Relaxed structures: P6/mmm MgB2(0001) on Fm-3m Na2O(111)

7 cells of MgB2(0001) on 4 of Na2O(111), with [1-540] along [10-1]; the film is strained by −4.8% and −4.8% in the plane and −0.1% along its normal. The learned potential PET-MAD placed the film on the substrate, for up to three pairs of terminations. DFT then relaxed up to 6 Å on each side of the interface, with the rest of the substrate held and the rest of the film rigid, and the same atoms of each slab alone.

The interface (56 B, 28 Mg, 48 Na and 24 O atoms), relaxed in r2SCAN+rVV10:
156
Lattice="7.723 0 0 -3.8615 6.6883 0 0 0 46.08" pbc="T T F"
Na -1.925 3.339 6.908
Na 1.936 3.339 6.908
Na -3.856 6.683 6.908
Na 0.006 6.683 6.908
O 1.936 1.113 7.731
O 5.797 1.113 7.731
O 0.005 4.457 7.731
O 3.867 4.457 7.731
Na 0.006 2.228 8.537
Na 3.868 2.228 8.537
Na -1.925 5.572 8.537
Na 1.937 5.572 8.537
Na 1.931 1.112 10.114
Na 5.792 1.112 10.114
Na 0 4.456 10.114
Na 3.861 4.456 10.114
O 0.003 2.228 10.893
O 3.865 2.228 10.893
O -1.928 5.572 10.893
O 1.934 5.572 10.893
Na 0 0 11.681
Na 3.862 0 11.681
Na -1.931 3.344 11.681
Na 1.931 3.344 11.681
Na 0 2.229 13.258
Na 3.861 2.229 13.258
Na -1.931 5.574 13.258
Na 1.931 5.574 13.258
O 0 0 14.046
O 3.862 0 14.046
O -1.931 3.344 14.046
O 1.931 3.344 14.046
Na 1.931 1.115 14.834
Na 5.792 1.115 14.834
Na 0 4.459 14.834
Na 3.862 4.459 14.834
Na 0 0 16.41
Na 3.862 0 16.41
Na -1.931 3.344 16.41
Na 1.931 3.344 16.41
O 1.931 1.115 17.199
O 5.792 1.115 17.199
O 0 4.459 17.199
O 3.862 4.459 17.199
Na 0 2.229 17.987
Na 3.861 2.229 17.987
Na -1.931 5.574 17.987
Na 1.931 5.574 17.987
Na 1.926 1.116 19.567
Na 5.789 1.116 19.572
Na -0.003 4.46 19.566
Na 3.858 4.459 19.567
O -0.002 2.228 20.341
O 3.857 2.234 20.34
O -1.935 5.575 20.339
O 1.923 5.573 20.341
Na 3.846 0.003 21.133
Na 1.925 3.345 21.136
Na -1.93 3.354 21.135
Na 3.859 6.68 21.136
Na -0.001 2.219 22.747
Na 3.86 2.239 22.744
Na 1.907 5.574 22.748
Na -1.936 5.578 22.78
O 3.851 0.013 23.445
O -1.929 3.344 23.445
O 3.847 6.682 23.446
O 1.922 3.345 23.457
Na 5.787 1.113 24.452
Na 1.954 1.156 24.488
Na -0.002 4.413 24.487
Na 3.813 4.467 24.47
B 2.915 0.164 27.035
B 4.013 1.438 27.032
B 0.704 2.078 27.018
B -0.956 2.394 27.038
B 3.477 3.034 27.028
B 1.805 3.35 26.966
B -1.499 3.996 27.031
B 1.263 4.953 27.032
B 4.025 5.902 27.031
B 2.354 6.22 27.042
B 1.256 0.489 27.054
B 5.677 1.125 27.088
B 4.558 4.306 27.066
B -0.398 5.259 27.059
Mg -0.395 0.809 28.797
Mg 2.36 1.763 28.79
Mg 5.116 2.716 28.798
Mg 0.158 3.67 28.791
Mg 2.91 4.623 28.792
Mg -2.052 5.583 28.798
Mg 0.708 6.534 28.798
B 2.91 0.166 30.592
B 1.262 0.488 30.593
B 5.669 1.121 30.601
B 4.02 1.443 30.594
B 0.703 2.076 30.59
B -0.945 2.399 30.594
B 3.462 3.032 30.591
B 1.813 3.354 30.583
B -1.503 3.988 30.592
B 4.571 4.309 30.594
B 1.255 4.944 30.591
B -0.393 5.265 30.594
B 4.013 5.898 30.592
B 2.364 6.221 30.595
Mg -0.397 0.805 32.371
Mg 2.362 1.76 32.371
Mg 5.12 2.715 32.371
Mg 0.155 3.671 32.371
Mg 2.913 4.626 32.371
Mg -2.051 5.582 32.371
Mg 0.707 6.537 32.371
B 2.913 0.168 34.115
B 1.258 0.486 34.115
B 5.671 1.123 34.115
B 4.017 1.442 34.115
B 0.707 2.078 34.115
B -0.948 2.397 34.115
B 3.465 3.034 34.115
B 1.81 3.352 34.115
B -1.5 3.989 34.115
B 4.568 4.308 34.115
B 1.258 4.945 34.115
B -0.397 5.263 34.115
B 4.017 5.9 34.115
B 2.362 6.219 34.115
Mg -0.397 0.807 35.832
Mg 2.361 1.763 35.832
Mg 5.12 2.718 35.832
Mg 0.155 3.674 35.832
Mg 2.913 4.629 35.832
Mg -2.052 5.585 35.832
Mg 0.706 6.54 35.832
B 2.915 0.167 37.579
B 1.26 0.486 37.577
B 5.673 1.122 37.579
B 4.018 1.442 37.577
B 0.708 2.078 37.579
B -0.946 2.397 37.577
B 3.466 3.033 37.579
B 1.812 3.353 37.577
B -1.498 3.989 37.579
B 4.57 4.308 37.577
B 1.26 4.944 37.579
B -0.395 5.264 37.577
B 4.018 5.9 37.579
B 2.364 6.219 37.577
Mg -0.395 0.806 39.304
Mg 2.364 1.761 39.304
Mg 5.122 2.716 39.304
Mg 0.157 3.672 39.304
Mg 2.915 4.627 39.304
Mg -2.05 5.583 39.304
Mg 0.709 6.538 39.304

The strained slab of P6/mmm MgB2(0001) alone (56 B and 28 Mg atoms), relaxed in r2SCAN+rVV10:
84
Lattice="7.723 0 0 -3.8615 6.6883 0 0 0 25.6" pbc="T T F"
B 2.917 0.167 6.603
B 1.253 0.483 6.603
B 5.675 1.122 6.603
B 4.011 1.439 6.604
B 0.71 2.077 6.603
B -0.954 2.395 6.603
B 3.468 3.033 6.604
B 1.805 3.35 6.604
B -1.497 3.989 6.603
B 4.563 4.305 6.604
B 1.261 4.944 6.603
B -0.402 5.261 6.604
B 4.02 5.899 6.603
B 2.356 6.216 6.604
Mg -0.398 0.803 8.361
Mg 2.361 1.758 8.361
Mg 5.119 2.713 8.361
Mg 0.154 3.669 8.361
Mg 2.912 4.624 8.361
Mg -2.053 5.58 8.361
Mg 0.706 6.535 8.361
B 2.91 0.163 10.16
B 1.258 0.486 10.16
B 5.669 1.118 10.16
B 4.016 1.442 10.16
B 0.704 2.074 10.16
B -0.948 2.397 10.16
B 3.462 3.029 10.16
B 1.81 3.353 10.16
B -1.503 3.985 10.16
B 4.568 4.308 10.16
B 1.256 4.94 10.16
B -0.396 5.263 10.16
B 4.014 5.895 10.16
B 2.362 6.219 10.16
Mg -0.398 0.802 11.936
Mg 2.36 1.758 11.936
Mg 5.118 2.713 11.936
Mg 0.154 3.668 11.936
Mg 2.912 4.624 11.936
Mg -2.053 5.58 11.936
Mg 0.705 6.535 11.936
B 2.912 0.165 13.68
B 1.257 0.484 13.68
B 5.67 1.121 13.68
B 4.015 1.439 13.68
B 0.705 2.076 13.68
B -0.95 2.394 13.68
B 3.463 3.031 13.68
B 1.809 3.35 13.68
B -1.501 3.987 13.68
B 4.567 4.306 13.68
B 1.257 4.942 13.68
B -0.398 5.261 13.68
B 4.015 5.898 13.68
B 2.36 6.216 13.68
Mg -0.398 0.805 15.398
Mg 2.36 1.76 15.398
Mg 5.118 2.716 15.398
Mg 0.153 3.671 15.398
Mg 2.912 4.627 15.398
Mg -2.053 5.582 15.398
Mg 0.705 6.538 15.398
B 2.913 0.165 17.144
B 1.259 0.484 17.143
B 5.671 1.12 17.144
B 4.017 1.439 17.143
B 0.707 2.075 17.144
B -0.948 2.395 17.143
B 3.465 3.031 17.144
B 1.811 3.35 17.143
B -1.5 3.986 17.144
B 4.569 4.306 17.143
B 1.258 4.942 17.144
B -0.396 5.261 17.143
B 4.017 5.897 17.144
B 2.362 6.217 17.143
Mg -0.396 0.803 18.869
Mg 2.362 1.758 18.869
Mg 5.121 2.714 18.869
Mg 0.156 3.67 18.869
Mg 2.914 4.625 18.869
Mg -2.051 5.58 18.869
Mg 0.707 6.536 18.869

The interface (56 B, 28 Mg, 48 Na and 24 O atoms), relaxed in r2SCAN+rVV10:
156
Lattice="7.723 0 0 -3.8615 6.6883 0 0 0 46.08" pbc="T T F"
Na -1.925 3.339 6.665
Na 1.936 3.339 6.665
Na -3.856 6.683 6.665
Na 0.006 6.683 6.665
O 1.936 1.113 7.488
O 5.797 1.113 7.488
O 0.005 4.457 7.488
O 3.867 4.457 7.488
Na 0.006 2.228 8.294
Na 3.868 2.228 8.294
Na -1.925 5.572 8.294
Na 1.937 5.572 8.294
Na 1.931 1.112 9.871
Na 5.792 1.112 9.871
Na 0 4.456 9.871
Na 3.861 4.456 9.871
O 0.003 2.228 10.65
O 3.865 2.228 10.65
O -1.928 5.572 10.65
O 1.934 5.572 10.65
Na 0 0 11.438
Na 3.862 0 11.438
Na -1.931 3.344 11.438
Na 1.931 3.344 11.438
Na 0 2.229 13.015
Na 3.861 2.229 13.015
Na -1.931 5.574 13.015
Na 1.931 5.574 13.015
O 0 0 13.803
O 3.862 0 13.803
O -1.931 3.344 13.803
O 1.931 3.344 13.803
Na 1.931 1.115 14.591
Na 5.792 1.115 14.591
Na 0 4.459 14.591
Na 3.862 4.459 14.591
Na 0 0 16.168
Na 3.862 0 16.168
Na -1.931 3.344 16.168
Na 1.931 3.344 16.168
O 1.931 1.115 16.956
O 5.792 1.115 16.956
O 0 4.459 16.956
O 3.862 4.459 16.956
Na 0 2.229 17.744
Na 3.861 2.229 17.744
Na -1.931 5.574 17.744
Na 1.931 5.574 17.744
Na 1.925 1.117 19.319
Na 5.788 1.116 19.319
Na -0.004 4.463 19.321
Na 3.856 4.463 19.321
O -0.005 2.233 20.102
O 3.855 2.232 20.102
O -1.936 5.577 20.102
O 1.925 5.577 20.102
Na 3.854 0.005 20.887
Na 7.717 0.006 20.889
Na 1.925 3.347 20.887
Na 5.786 3.347 20.884
Na -0.01 2.236 22.482
Na 3.853 2.236 22.481
Na -1.94 5.576 22.482
Na 1.921 5.58 22.481
O 3.852 0.004 23.234
O 7.712 0.007 23.231
O 5.782 3.349 23.233
O 1.922 3.351 23.235
Na 1.924 1.119 24.087
Na 5.779 1.125 24.093
Na -0.008 4.463 24.093
Na 3.847 4.466 24.094
Mg 6.627 0.165 27.298
Mg 4.407 2.087 27.295
Mg -0.56 3.035 27.294
Mg 2.197 3.988 27.27
Mg -2.753 4.952 27.311
Mg -0.002 5.918 27.281
Mg 1.648 1.128 27.352
B 4.963 0.488 29.064
B 3.309 0.812 29.07
B -0.005 1.444 29.072
B 6.063 1.768 29.065
B 2.757 2.402 29.069
B 1.099 2.726 29.069
B 5.515 3.355 29.066
B 3.857 3.679 29.064
B 0.55 4.311 29.061
B -1.106 4.634 29.065
B 3.306 5.265 29.064
B 1.651 5.589 29.06
B -1.655 6.22 29.072
B -3.315 6.543 29.074
Mg 6.616 0.172 30.84
Mg 1.652 1.129 30.842
Mg 4.41 2.084 30.84
Mg -0.555 3.04 30.84
Mg 2.203 3.995 30.839
Mg -2.761 4.949 30.841
Mg -0.002 5.906 30.84
B 4.962 0.491 32.6
B 3.307 0.81 32.6
B -0.003 1.447 32.6
B 6.065 1.765 32.6
B 2.755 2.402 32.6
B 1.1 2.721 32.6
B 5.513 3.358 32.6
B 3.858 3.676 32.6
B 0.548 4.313 32.6
B -1.107 4.632 32.6
B 3.307 5.269 32.6
B 1.652 5.587 32.6
B -1.658 6.224 32.6
B -3.313 6.543 32.6
Mg 6.617 0.173 34.343
Mg 1.652 1.128 34.343
Mg 4.41 2.084 34.343
Mg -0.555 3.039 34.343
Mg 2.203 3.995 34.343
Mg -2.761 4.95 34.343
Mg -0.003 5.905 34.343
B 4.963 0.488 36.068
B 3.308 0.807 36.067
B -0.001 1.443 36.068
B 6.066 1.763 36.067
B 2.757 2.399 36.068
B 1.101 2.718 36.067
B 5.515 3.354 36.068
B 3.86 3.674 36.067
B 0.55 4.309 36.068
B -1.105 4.629 36.067
B 3.309 5.265 36.068
B 1.653 5.585 36.067
B -1.656 6.22 36.068
B -3.312 6.54 36.067
Mg 6.618 0.176 37.833
Mg 1.653 1.132 37.833
Mg 4.411 2.087 37.833
Mg -0.554 3.043 37.833
Mg 2.204 3.998 37.833
Mg -2.76 4.954 37.833
Mg -0.002 5.909 37.833
B 4.968 0.497 39.545
B 3.313 0.815 39.543
B 0.003 1.452 39.545
B 6.071 1.77 39.543
B 2.762 2.408 39.545
B 1.106 2.726 39.543
B 5.52 3.363 39.545
B 3.864 3.681 39.543
B 0.555 4.319 39.545
B -1.1 4.636 39.543
B 3.313 5.274 39.545
B 1.658 5.592 39.543
B -1.651 6.23 39.545
B -3.307 6.547 39.543

The strained slab of P6/mmm MgB2(0001) alone (56 B and 28 Mg atoms), relaxed in r2SCAN+rVV10:
84
Lattice="7.723 0 0 -3.8615 6.6883 0 0 0 25.6" pbc="T T F"
Mg 6.614 0.173 6.608
Mg 1.65 1.129 6.608
Mg 4.408 2.084 6.608
Mg -0.557 3.04 6.608
Mg 2.201 3.995 6.608
Mg -2.764 4.951 6.608
Mg -0.005 5.906 6.608
B 4.96 0.489 8.388
B 3.304 0.813 8.388
B -0.005 1.444 8.388
B 6.062 1.768 8.388
B 2.753 2.4 8.388
B 1.097 2.724 8.388
B 5.512 3.355 8.388
B 3.856 3.679 8.388
B 0.547 4.311 8.388
B -1.109 4.634 8.388
B 3.305 5.266 8.388
B 1.649 5.59 8.388
B -1.66 6.222 8.388
B -3.316 6.545 8.388
Mg 6.614 0.173 10.163
Mg 1.649 1.129 10.163
Mg 4.408 2.084 10.163
Mg -0.557 3.039 10.163
Mg 2.201 3.995 10.163
Mg -2.764 4.951 10.163
Mg -0.005 5.906 10.163
B 4.959 0.492 11.921
B 3.304 0.81 11.921
B -0.006 1.447 11.921
B 6.062 1.766 11.921
B 2.753 2.402 11.921
B 1.098 2.721 11.921
B 5.511 3.358 11.921
B 3.856 3.676 11.921
B 0.546 4.313 11.921
B -1.109 4.632 11.921
B 3.304 5.269 11.921
B 1.649 5.587 11.921
B -1.661 6.224 11.921
B -3.315 6.543 11.921
Mg 6.614 0.173 13.665
Mg 1.649 1.129 13.665
Mg 4.408 2.084 13.665
Mg -0.557 3.039 13.665
Mg 2.201 3.995 13.665
Mg -2.764 4.95 13.665
Mg -0.006 5.906 13.665
B 4.961 0.488 15.39
B 3.306 0.808 15.388
B -0.004 1.443 15.39
B 6.064 1.763 15.388
B 2.754 2.399 15.39
B 1.099 2.718 15.388
B 5.513 3.354 15.39
B 3.857 3.674 15.388
B 0.548 4.31 15.39
B -1.107 4.629 15.388
B 3.306 5.265 15.39
B 1.651 5.585 15.388
B -1.659 6.221 15.39
B -3.314 6.54 15.388
Mg 6.615 0.177 17.155
Mg 1.65 1.132 17.155
Mg 4.409 2.088 17.155
Mg -0.556 3.043 17.155
Mg 2.202 3.999 17.155
Mg -2.763 4.954 17.155
Mg -0.005 5.91 17.155
B 4.966 0.497 18.867
B 3.31 0.815 18.864
B 0.001 1.453 18.867
B 6.069 1.77 18.864
B 2.759 2.408 18.867
B 1.104 2.726 18.864
B 5.518 3.364 18.867
B 3.862 3.681 18.864
B 0.553 4.319 18.867
B -1.103 4.637 18.864
B 3.311 5.275 18.867
B 1.655 5.592 18.864
B -1.654 6.23 18.867
B -3.309 6.548 18.864
